Relaxed structures: CsCl2

In CsCl2, every Cs atom was replaced by Na, K or Rb. Each began in the structure of CsCl2, and the atoms and the lattice relaxed within its symmetry.

CsCl2 (I4/mmm), relaxed in PBEsol+D4 (our DFT code):
{"group": "I4/mmm", "cell": {"a": 4.64, "c": 20.112}, "sites": [["Cl", "4e", 0, 0, 0.3133], ["Cl", "4e", 0, 0, 0.4456], ["Cs", "4e", 0, 0, 0.1456]]}

CsCl2 (I4/mmm), relaxed in rev-vdW-DF2 (CP2K):
{"group": "I4/mmm", "cell": {"a": 4.732, "c": 20.524}, "sites": [["Cl", "4e", 0, 0, 0.3129], ["Cl", "4e", 0, 0, 0.4452], ["Cs", "4e", 0, 0, 0.144]]}

NaCl2 (I4/mmm), unstable to distortion according to a learned potential, relaxed in r2SCAN (our DFT code):
{"group": "I4/mmm", "cell": {"a": 3.909, "c": 21.414}, "sites": [["Cl", "4e", 0, 0, 0.314], ["Cl", "4e", 0, 0, 0.4524], ["Na", "4e", 0, 0, 0.1817]]}

NaCl2 (I4/mmm), unstable to distortion according to a learned potential, relaxed in r2SCAN+D4 (our DFT code):
{"group": "I4/mmm", "cell": {"a": 3.887, "c": 21.24}, "sites": [["Cl", "4e", 0, 0, 0.3139], ["Cl", "4e", 0, 0, 0.4519], ["Na", "4e", 0, 0, 0.1803]]}

NaCl2 (I4/mmm), unstable to distortion according to a learned potential, relaxed in rev-vdW-DF2 (CP2K):
{"group": "I4/mmm", "cell": {"a": 3.912, "c": 20.834}, "sites": [["Cl", "4e", 0, 0, 0.3132], ["Cl", "4e", 0, 0, 0.4493], ["Na", "4e", 0, 0, 0.1718]]}

KCl2 (I4/mmm), unstable to distortion according to a learned potential, relaxed in r2SCAN+D4 (our DFT code):
{"group": "I4/mmm", "cell": {"a": 4.292, "c": 20.518}, "sites": [["Cl", "4e", 0, 0, 0.3132], ["Cl", "4e", 0, 0, 0.448], ["K", "4e", 0, 0, 0.1587]]}

KCl2 (I4/mmm), unstable to distortion according to a learned potential, relaxed in rev-vdW-DF2 (CP2K):
{"group": "I4/mmm", "cell": {"a": 4.265, "c": 20.341}, "sites": [["Cl", "4e", 0, 0, 0.3115], ["Cl", "4e", 0, 0, 0.4456], ["K", "4e", 0, 0, 0.1536]]}

RbCl2 (I4/mmm), unstable to distortion according to a learned potential, relaxed in PBEsol+D4 (our DFT code):
{"group": "I4/mmm", "cell": {"a": 4.42, "c": 20.074}, "sites": [["Cl", "4e", 0, 0, 0.3129], ["Cl", "4e", 0, 0, 0.4458], ["Rb", "4e", 0, 0, 0.1506]]}

RbCl2 (I4/mmm), unstable to distortion according to a learned potential, relaxed in r2SCAN+D4 (our DFT code):
{"group": "I4/mmm", "cell": {"a": 4.485, "c": 20.496}, "sites": [["Cl", "4e", 0, 0, 0.3134], ["Cl", "4e", 0, 0, 0.4473], ["Rb", "4e", 0, 0, 0.1525]]}

RbCl2 (I4/mmm), unstable to distortion according to a learned potential, relaxed in rev-vdW-DF2 (CP2K):
{"group": "I4/mmm", "cell": {"a": 4.472, "c": 20.384}, "sites": [["Cl", "4e", 0, 0, 0.3118], ["Cl", "4e", 0, 0, 0.4452], ["Rb", "4e", 0, 0, 0.1488]]}

RbCl2 (I4/mmm), held on the lattice of CsCl2, relaxed in r2SCAN (our DFT code):
{"group": "I4/mmm", "cell": {"a": 4.775, "c": 20.762}, "sites": [["Cl", "4e", 0, 0, 0.3152], ["Cl", "4e", 0, 0, 0.4486], ["Rb", "4e", 0, 0, 0.1596]]}

RbCl2 (I4/mmm), held on the lattice of CsCl2, relaxed in PBEsol (VASP):
{"group": "I4/mmm", "cell": {"a": 4.706, "c": 20.381}, "sites": [["Cl", "4e", 0, 0, 0.3151], ["Cl", "4e", 0, 0, 0.4475], ["Rb", "4e", 0, 0, 0.1582]]}

RbCl2 (I4/mmm), held on the lattice of CsCl2, relaxed in r2SCAN+D4 (our DFT code):
{"group": "I4/mmm", "cell": {"a": 4.736, "c": 20.591}, "sites": [["Cl", "4e", 0, 0, 0.3144], ["Cl", "4e", 0, 0, 0.448], ["Rb", "4e", 0, 0, 0.1579]]}

RbCl2 (I4/mmm), held on the lattice of CsCl2, relaxed in rev-vdW-DF2 (CP2K):
{"group": "I4/mmm", "cell": {"a": 4.732, "c": 20.523}, "sites": [["Cl", "4e", 0, 0, 0.3134], ["Cl", "4e", 0, 0, 0.4462], ["Rb", "4e", 0, 0, 0.1544]]}
